Relaxed structures: amorphous Ga24Ge5Te42Se29

A learned potential made each cell by melting and quenching, and DFT then relaxed it at 0 K.

A cell of the glass, with its volume free (24 Ga, 5 Ge, 29 Se and 42 Te atoms), relaxed in r2SCAN+rVV10:
100
Lattice="14.5512 0 0 0 14.5512 0 0 0 14.5512" pbc="T T T"
Te 9.264 9.598 0.069
Te 7.364 1.501 0.204
Te 10.781 4.022 0.443
Ga 11.305 11.269 0.355
Se 14.487 13.781 0.685
Se 0.908 3.063 0.777
Te 5.293 3.901 0.805
Se 13.832 7.174 0.917
Ga 13.85 9.574 1.41
Te 3.106 5.749 1.777
Ge 9.28 2.269 1.868
Se 5.109 9.227 1.882
Te 3.86 0.176 2.015
Ga 8.017 6.628 2.336
Te 11.079 0.463 2.49
Se 1.408 9.468 2.528
Se 12.391 11.201 2.481
Ga 1.926 1.942 2.631
Te 10.486 5.897 2.641
Te 6.916 12.689 2.557
Te 8.221 9.173 2.996
Te 2.603 12.463 3.074
Ga 4.459 7.442 3.321
Ga 4.861 11.144 3.364
Ga 5.721 3.811 3.465
Te 13.963 5.876 3.632
Te 7.818 2.37 4.007
Se 0.438 0.761 4.147
Se 6.4 6.08 4.109
Te 13.044 2.366 4.301
Ga 0.646 8.082 4.337
Te 3.368 3.324 4.429
Te 10.307 8.081 4.648
Te 10.703 11.314 4.864
Te 7.682 13.496 5.024
Te 11.604 13.94 5.247
Te 2.906 7.325 5.473
Ge 0.263 11.585 5.534
Se 5.456 10.6 5.594
Se 13.618 9.315 5.75
Se 10.076 4.25 5.966
Te 14.323 4.389 6.076
Te 5.408 13.744 6.645
Ga 3.633 9.565 6.68
Ge 9.078 6.602 6.845
Te 5.813 3.814 7.131
Se 13.374 12.998 7.171
Ga 12.011 4.826 7.287
Se 1.789 10.97 7.503
Te 9.549 11.634 7.507
Se 8.648 1.004 7.944
Ge 6.297 1.308 7.917
Ga 0.055 9.261 7.994
Ga 9.27 3.29 8.075
Se 11.329 7.038 8.105
Te 8.036 9.368 8.132
Te 2.175 0.323 8.278
Se 0.829 7.055 8.449
Se 4.647 8.755 8.669
Ga 11.987 11.697 8.663
Te 14.261 1.442 8.768
Te 2.879 3.82 8.864
Te 7.475 4.871 9.141
Te 11.487 3.374 9.535
Ga 2.696 7.879 9.687
Se 13.026 9.877 9.669
Se 11.289 13.673 10.088
Se 4.056 12.213 10.232
Te 5.354 1.426 10.345
Ga 11.275 5.913 10.303
Se 7.896 12.638 10.362
Te 0.657 3.502 10.609
Te 4.068 5.717 10.578
Ga 7.65 10.157 10.65
Ga 2.366 13.922 10.707
Ga 13.378 0.048 10.985
Se 0.298 12.691 11.137
Ga 5.822 13.582 11.272
Se 1.823 9.103 11.528
Se 9.279 6.401 11.56
Te 13.481 6.504 11.598
Te 10.097 9.899 11.768
Ge 9.914 12.546 11.806
Ga 3.721 10.496 11.944
Te 5.907 9.079 12.219
Te 8.278 2.351 12.301
Se 13.157 1.757 12.573
Se 2.674 0.839 12.658
Te 2.518 4.937 12.787
Ga 8.915 4.686 13.227
Ga 0.404 12.217 13.569
Se 5.967 13.146 13.571
Se 13.352 10.367 13.675
Te 11.882 6.922 13.823
Ga 0.47 1.142 13.975
Se 2.711 11.479 14.009
Te 2.87 7.418 14.055
Te 10.407 13.613 14.105
Ga 3.715 13.708 14.105
Te 6.883 6.039 14.47

A cell of the glass, with its volume free (24 Ga, 5 Ge, 29 Se and 42 Te atoms), relaxed in r2SCAN+rVV10:
100
Lattice="14.6667 0 0 0 14.6667 0 0 0 14.6667" pbc="T T T"
Se 14.091 13.938 0.029
Se 13.387 7.705 0.065
Se 8.571 13.933 0.206
Se 2.962 3.692 0.357
Ga 12.45 5.532 0.48
Te 5.808 11.674 0.894
Te 5.833 7.773 0.99
Ga 7.094 0.767 1.234
Te 9.97 5.459 1.274
Ge 3.604 1.256 1.425
Se 11.503 1.613 1.393
Te 2.984 7.972 1.54
Se 14.027 4.165 1.679
Te 12.032 11.405 1.714
Te 6.418 5.07 2.216
Ga 0.375 13.845 2.197
Te 14.551 8.222 2.336
Te 9.382 10.242 2.342
Ga 9.913 3.153 2.513
Ga 11.385 14.064 2.531
Se 1.445 1.388 2.585
Te 5.286 13.95 2.551
Se 7.566 2.488 2.832
Te 6.242 9.785 2.956
Te 2.069 12.037 3.057
Ge 14.602 5.733 3.32
Te 10.456 7.905 3.335
Se 9.443 13.81 3.827
Se 13.387 14.322 3.854
Ga 3.17 7.483 4.134
Te 2.255 4.999 4.264
Te 12.874 11.43 4.529
Ga 2.192 1.108 4.894
Te 4.784 1.373 5.093
Te 10.129 2.632 5.11
Te 12.763 5.738 5.23
Te 1.319 9.099 5.188
Te 5.381 7.744 5.502
Te 12.066 8.882 5.502
Ga 10.751 12.774 5.517
Se 5.515 11.778 5.638
Te 1.745 13.225 5.648
Te 12.793 3.047 5.896
Te 8.242 4.826 5.986
Ga 4.332 13.723 6.308
Te 5.417 5.137 6.352
Se 9.424 10.973 6.451
Te 1.207 2.837 6.635
Te 7.885 0.072 6.95
Ga 7.405 12.152 7.03
Se 12.015 14.194 6.967
Te 0.987 7.318 7.284
Te 9.973 7.272 7.851
Ga 10.14 0.001 8.279
Te 2.956 10.45 8.425
Te 13.261 11.079 8.444
Te 0.55 0.786 8.49
Ga 8.167 3.947 8.532
Se 4.276 14.231 8.747
Ge 10.48 10.528 8.848
Ge 13.988 8.575 8.887
Ga 6.424 0.701 9.023
Se 6.062 3.029 9.094
Te 10.319 2.52 9.224
Se 6.921 11.113 9.171
Ga 4.63 11.95 9.598
Te 12.018 7.08 9.719
Te 8.319 6.228 9.82
Se 3.331 6.808 9.81
Se 14.579 4.612 9.898
Se 10.366 12.855 9.931
Ga 1.067 2.547 10.278
Ga 2.624 8.97 10.482
Ga 8.188 12.37 10.859
Se 0.919 13.137 11.039
Se 3.375 3.011 11.083
Ga 14.087 11.29 11.085
Se 0.244 8.893 11.175
Se 7.254 14.616 11.202
Ga 9.296 1.381 11.347
Ga 3.314 5.459 11.726
Se 4.712 12.149 12.019
Te 10.531 9.462 12.108
Ge 14.281 4.436 12.23
Se 11.286 0.531 12.298
Se 0.075 2.049 12.578
Te 5.639 5.975 12.782
Te 3.795 9.926 12.806
Se 12.072 4.783 12.864
Te 8.238 10.757 12.903
Te 12.259 11.462 12.981
Ga 2.431 2.209 13.146
Te 8.556 3.092 13.293
Ga 1.269 13.205 13.387
Te 1.463 5.777 13.646
Se 3.25 0.056 13.892
Se 6.237 2.081 13.86
Ga 10.062 0.976 14.242
Te 1.577 10.789 14.321
Ga 5.386 4.256 14.657

A cell of the glass, with its volume free (24 Ga, 5 Ge, 29 Se and 42 Te atoms), relaxed in r2SCAN+rVV10:
100
Lattice="14.6975 0 0 0 14.6975 0 0 0 14.6975" pbc="T T T"
Ga 11.723 12.04 0.247
Te 2.302 12.916 0.426
Te 2.286 8.465 0.694
Ga 12.572 1.157 0.927
Ga 5.043 4.506 0.997
Te 6.524 11.105 1.033
Se 3.783 0.847 1.137
Se 8.102 0.823 1.141
Te 6.236 6.915 1.065
Te 12.775 9.844 1.154
Se 11.254 3.091 1.345
Se 2.711 4.913 1.296
Se 0.044 2.116 1.662
Te 10.234 8.752 1.925
Ga 9.261 13.508 1.859
Se 11.753 13.815 1.961
Ge 8.514 3.06 2.335
Te 3.991 10.548 2.377
Te 13.836 6.28 2.46
Ga 13.175 3.811 2.632
Te 0.533 13 2.615
Ga 8.228 10.291 2.967
Ga 4.523 1.507 3.282
Te 5.863 3.729 3.335
Ga 0.426 0.746 3.641
Se 9.036 12.304 3.9
Se 9.948 5.63 4.008
Se 9.384 1.687 4.305
Ga 12.058 6.762 4.322
Te 0.85 9.209 4.256
Te 5.882 14.22 4.374
Te 7.233 8.435 4.588
Se 11.265 8.996 4.886
Ga 1.109 11.782 4.95
Se 13.144 0.608 4.978
Te 2.45 1.799 4.984
Te 4.99 9.978 5.028
Ga 10.456 3.674 5.239
Te 13.112 3.155 5.267
Ga 13.326 9.901 5.645
Ga 7.49 1.123 5.771
Se 13.59 12.258 5.797
Te 3.278 5.804 5.867
Ga 2.795 8.355 5.88
Ga 3.838 14.463 6.039
Se 13.463 6.141 6.23
Se 2.863 12.318 6.414
Se 6.32 3.043 6.554
Se 8.224 14.078 7.264
Te 9.674 4.031 7.695
Te 9.681 7.266 7.749
Te 9.333 10.249 7.822
Se 2.132 9.322 7.913
Ge 12.38 7.143 8.021
Se 13.415 9.339 8.059
Se 4.359 0.068 8.389
Te 11.225 1.91 8.388
Ge 3.81 5.943 8.385
Ga 5.683 2.057 8.572
Te 1.199 0.143 8.806
Te 5.699 11.554 8.767
Te 0.073 2.626 8.882
Te 12.224 13.22 8.883
Se 5.522 7.444 8.961
Ga 4.194 9.446 9.04
Ge 9.012 0.629 9.068
Ga 11.66 10.67 9.106
Se 1.649 6.313 9.537
Se 4.255 3.898 9.629
Se 12.858 5.963 9.959
Te 7.74 10.298 10.108
Se 7.402 1.831 10.289
Ga 1.857 3.93 10.3
Te 8.909 6.742 10.373
Te 10.091 13.575 10.719
Se 3.066 9.79 11.224
Ga 11.331 7.269 11.273
Te 1.716 14.102 11.417
Te 11.531 9.856 11.532
Ga 2.401 7.492 11.568
Te 10.166 3.143 11.816
Te 3.906 0.974 12.175
Se 4.254 6.219 12.443
Se 1.521 3.295 12.543
Te 12.71 3.893 12.588
Te 13.208 12.586 12.842
Se 5.867 14.069 12.787
Ge 10.219 0.663 12.888
Te 12.996 0.71 13.012
Te 5.101 10.272 12.954
Se 0.782 7.116 13.352
Te 6.088 3.268 13.648
Ga 2.349 5.193 13.701
Te 11.517 6.284 13.676
Te 9.228 8.577 14.027
Te 8.451 5.905 14.077
Ga 4.604 7.992 14.071
Te 0.751 10.729 14.178
Te 9.138 12.148 14.291
Ga 5.928 0.835 14.694

A cell of the glass, with its volume free (24 Ga, 5 Ge, 29 Se and 42 Te atoms), relaxed in r2SCAN+rVV10:
100
Lattice="14.5977 0 0 0 14.5977 0 0 0 14.5977" pbc="T T T"
Ga 1.473 5.334 0.16
Te 2.749 3.076 0.341
Se 1.12 11.089 0.434
Se 14.202 0.259 0.642
Te 5.323 11.226 0.617
Te 3.844 14.133 0.586
Te 6.838 8.855 0.766
Te 8.021 5.478 1.413
Se 7.394 13.502 1.463
Te 10.431 1.596 1.728
Ga 0.845 1.855 1.832
Ga 13.438 5.558 1.758
Se 10.24 10.107 1.9
Te 1.029 7.085 2.019
Ga 12.232 8.727 1.954
Te 11.435 12.351 1.995
Ga 6.306 3.633 2.249
Se 4.485 5.27 2.363
Se 11.463 6.549 2.515
Ga 9.395 13.935 2.703
Se 14.116 3.525 3.077
Te 3.135 13.348 3.276
Te 7.085 8.386 3.468
Te 14.074 9.847 3.473
Se 2.275 1.191 3.745
Ge 1.457 5.053 3.842
Se 6.453 1.968 3.942
Te 7.87 10.881 4.357
Te 13.136 13.673 4.451
Te 11.162 3.069 4.636
Ge 4.488 5.848 4.711
Te 3.556 8.255 4.885
Se 9.047 14.1 5.027
Ga 0.595 0.324 5.424
Ga 11.192 0.528 5.388
Se 6.753 5.486 5.397
Te 5.465 11.772 5.408
Ge 5.872 3.291 5.848
Ge 13.155 9.423 5.863
Te 0.201 5.915 6.145
Te 3.363 3.983 6.165
Te 2.166 12.966 6.252
Te 11.085 11.135 6.391
Te 12.212 7.043 6.5
Te 9.488 3.907 6.642
Ga 1.803 7.954 6.821
Te 4.124 0.266 7.005
Se 0.16 2.078 6.96
Te 9.093 7.624 7.007
Se 0.432 9.883 7.21
Te 6.036 9.738 7.379
Se 6.694 1.991 7.678
Se 11.149 0.644 7.805
Ga 9.863 9.712 8.318
Ga 11.577 12.91 8.328
Ga 13.498 0.858 8.59
Te 11.324 4.455 8.686
Te 7.916 11.499 8.891
Te 14.125 12.828 8.874
Te 7.519 6.484 8.996
Se 2.917 7.598 8.995
Te 2.703 1.404 9.099
Ge 4.245 9.514 9.328
Te 0.72 4.491 9.519
Se 3.518 11.738 9.509
Ga 6.096 2.606 10.015
Te 13.532 6.497 10.228
Se 10.021 13.036 10.187
Ga 9.307 5.08 10.321
Te 11.297 9.105 10.373
Se 8.479 2.759 10.788
Te 4.913 4.894 10.794
Te 4.66 0.663 10.911
Se 13.29 1.438 10.916
Se 0.492 9.826 11.191
Ga 13.839 13.765 11.321
Ga 2.202 11.426 11.449
Ga 2.335 4.565 11.518
Ga 7.202 11.217 11.528
Te 5.561 9.088 11.622
Ga 10.827 11.303 11.63
Se 1.576 13.661 12.078
Se 6.784 13.475 12.163
Te 10.117 6.398 12.448
Se 1.676 2.571 12.672
Se 2.02 6.638 12.796
Ga 14.062 6.732 12.795
Se 12.602 12.364 12.956
Ga 8.623 2.449 13.199
Ga 14.145 10.466 13.25
Se 9.014 10.851 13.207
Te 6.161 5.1 13.438
Te 3.291 10.086 13.572
Te 10.305 0.468 13.681
Ga 8.372 13.178 13.922
Se 12.843 8.568 13.995
Se 13.719 4.681 14.101
Te 6.206 2.401 14.302
Te 10.044 4.388 14.387
Ga 1.427 13.499 14.522

A cell of the glass, with its volume free (24 Ga, 5 Ge, 29 Se and 42 Te atoms), relaxed in r2SCAN+rVV10:
100
Lattice="14.6127 0 0 0 14.6127 0 0 0 14.6127" pbc="T T T"
Ga 1.139 2.376 0.162
Se 3.091 1.069 0.295
Ga 4.467 3.038 0.364
Ga 9.488 8.102 0.576
Se 1.351 7.755 0.675
Te 12.085 12.349 1.009
Ga 14.398 13.598 0.974
Ga 13.376 10.125 1.117
Te 9.855 1.545 1.221
Te 12.186 7.699 1.317
Te 4.067 9.071 1.345
Se 3.721 5.021 1.429
Ga 12.416 1.663 1.681
Ga 2.438 11.152 2.016
Te 6.318 2.293 2.059
Te 6.352 10.689 2.124
Se 13.093 3.843 2.502
Te 0.932 3.276 2.632
Te 7.472 4.75 2.652
Ge 10.01 3.804 2.795
Te 8.265 8.756 2.782
Se 0.337 10.329 3.003
Ga 1.014 7.951 3.111
Te 0.748 0.159 3.272
Te 3.738 12.427 3.833
Te 12.73 0.236 3.887
Te 3.479 7.84 3.997
Te 8.367 14.359 4.014
Te 4.088 2.01 4.564
Te 14.083 6.751 4.777
Te 9.69 2.018 5.078
Ga 3.704 10.232 5.333
Te 10.423 10.425 5.252
Se 7.668 3.345 5.925
Se 6.022 9.663 5.947
Se 6.98 13.931 6.089
Ga 6.09 1.553 6.271
Te 1.773 6.295 6.256
Te 12.932 10.94 6.281
Se 12.676 3.427 6.422
Se 5.118 5.481 6.359
Te 2.074 2.136 6.607
Te 9.748 6.346 6.652
Se 1.799 10.533 6.73
Te 0.507 14.426 6.866
Ga 5.742 7.635 7.208
Te 8.652 10.611 7.55
Se 11.363 14.57 7.72
Ga 13.333 1.524 7.759
Ga 1.92 8.464 7.854
Ga 11.363 4.653 7.994
Se 4.068 13.378 8.024
Ge 12.384 12.421 8.324
Ga 4.938 4.533 8.533
Ga 3.401 0.992 8.598
Se 5.51 2.158 8.648
Te 8.081 7.447 8.585
Se 4.19 8.397 8.909
Se 7.998 14.522 9.405
Se 9.917 3.28 9.457
Se 2.668 4.692 9.507
Te 11.731 8.524 9.65
Ga 10.151 0.812 9.698
Te 10.513 11.189 9.695
Se 12.627 5.803 9.761
Se 6.702 5.332 9.932
Se 0.77 8.089 9.943
Te 14.449 12.516 9.873
Te 14.067 2.382 10.135
Ge 4.728 12.567 10.152
Ga 2.805 6.994 10.347
Te 7.129 11.443 10.267
Te 1.823 1.035 10.807
Ga 10.976 4.71 11.176
Te 2.953 11.045 11.156
Ga 2.74 3.436 11.599
Ga 7.577 0.428 11.714
Te 6.569 9.144 11.678
Se 9.302 6.329 11.889
Te 4.979 14.434 12.036
Te 11.127 0.088 12.064
Ga 10.85 8.186 12.084
Te 13.064 11.999 12.287
Se 8.041 2.675 12.391
Ge 6.021 5.787 12.375
Se 4.936 3.413 12.561
Se 3.735 7.08 12.576
Se 11.952 3.849 13.132
Se 1.002 4.246 13.148
Ge 4.594 10.241 13.127
Te 8.84 13.329 13.209
Ga 10.179 2.304 13.293
Te 13.057 7.26 13.314
Te 0.036 9.898 13.363
Se 9.892 9.764 13.55
Te 5.807 12.556 14.098
Se 13.779 1.018 14.332
Ga 2.448 5.873 14.277
Te 1.743 12.319 14.391
Te 8.666 5.643 14.547

A cell of the glass, with its volume free (24 Ga, 5 Ge, 29 Se and 42 Te atoms), relaxed in r2SCAN+rVV10:
100
Lattice="14.6018 0 0 0 14.6018 0 0 0 14.6018" pbc="T T T"
Se 10.284 6.288 0.046
Se 5.13 4.951 0.126
Te 6.437 2.019 0.316
Ga 3.039 6.109 0.386
Ge 12.855 11 0.433
Te 8.411 0.023 0.604
Se 1.024 0.249 0.728
Te 11.778 13.541 0.708
Te 1.223 10.549 0.856
Ga 6.259 13.024 0.874
Ga 13.375 1.09 1.019
Ga 13.789 5.075 1.05
Se 13.707 7.453 1.143
Ga 9.21 8.092 1.084
Te 4.17 9.992 1.183
Te 4.621 0.166 2.005
Ga 1.052 12.841 2.209
Se 9.42 3.829 2.311
Ga 5.562 5.625 2.361
Te 11.035 9.641 2.537
Te 6.678 11.007 2.487
Ga 7.324 2.771 2.669
Se 7.435 7.358 2.7
Se 3.268 6.439 2.826
Te 9.461 11.887 3.017
Se 12.447 1.904 3.055
Te 13.806 4.01 3.424
Ga 3.303 8.818 3.405
Ga 8.984 5.715 3.641
Te 3.302 12.686 3.607
Se 5.677 3.855 3.941
Se 1.003 9.324 3.909
Te 13.734 12.848 3.953
Te 8.534 0.838 4.178
Te 11.387 6.678 4.326
Te 0.176 0.609 4.868
Te 2.275 4.068 5.381
Se 4.616 9.086 5.418
Ga 9.257 11.648 5.665
Ge 2.261 13.892 5.729
Te 0.78 7.58 5.791
Te 7.15 13.327 5.837
Ga 8.696 2.779 5.879
Se 8.221 5.163 5.897
Se 8.551 9.33 5.919
Te 4.205 0.935 6.449
Se 11.147 2.911 6.357
Ga 10.736 8.295 6.36
Te 12.719 10.09 6.447
Ga 10.648 5.263 6.458
Ge 3.211 7.782 6.84
Se 11.271 12.233 6.866
Te 4.149 5.328 6.983
Te 1.696 11.657 6.976
Te 0.223 3.468 7.165
Te 5.662 11.501 7.888
Se 7.614 2.325 8.015
Ga 7.976 14.493 8.144
Se 11.19 6.799 8.176
Ga 7.415 9.476 8.151
Se 6.594 7.239 8.368
Ga 10.111 2.203 8.486
Se 10.32 14.449 8.492
Te 0.328 5.734 8.661
Te 1.146 0.666 9.148
Te 13.301 9.436 9.133
Te 3.903 0.592 9.216
Te 2.917 8.547 9.341
Ge 1.247 12.677 9.304
Se 6.59 13.211 9.609
Te 9.258 10.252 9.778
Te 13.369 12.048 10.114
Ga 5.111 7.37 10.258
Te 11.037 3.618 10.357
Te 1.913 4.511 10.616
Te 9.221 6.574 10.933
Te 3.198 11.788 10.857
Te 4.906 4.791 10.957
Se 7.352 1.208 11.424
Ge 8.135 8.838 11.621
Se 13.529 0.364 11.727
Se 10.039 12.999 11.761
Ga 9.089 2.816 11.875
Se 13.218 6.559 11.861
Se 5.829 8.809 12.066
Te 3.217 14.134 12.361
Te 7.571 5.015 12.48
Ga 0.852 6.066 12.534
Ga 8.008 13.85 12.642
Te 0.158 11.276 12.848
Ga 11.448 14.505 12.866
Ga 0.672 13.929 13.034
Te 2.507 7.923 13.233
Se 11.53 9.814 13.187
Se 6.251 12.27 13.182
Se 10.486 2.078 13.882
Te 12.923 3.15 13.866
Ga 12.235 7.433 13.859
Te 8.983 10.137 13.892
Se 1.253 4.435 14.406
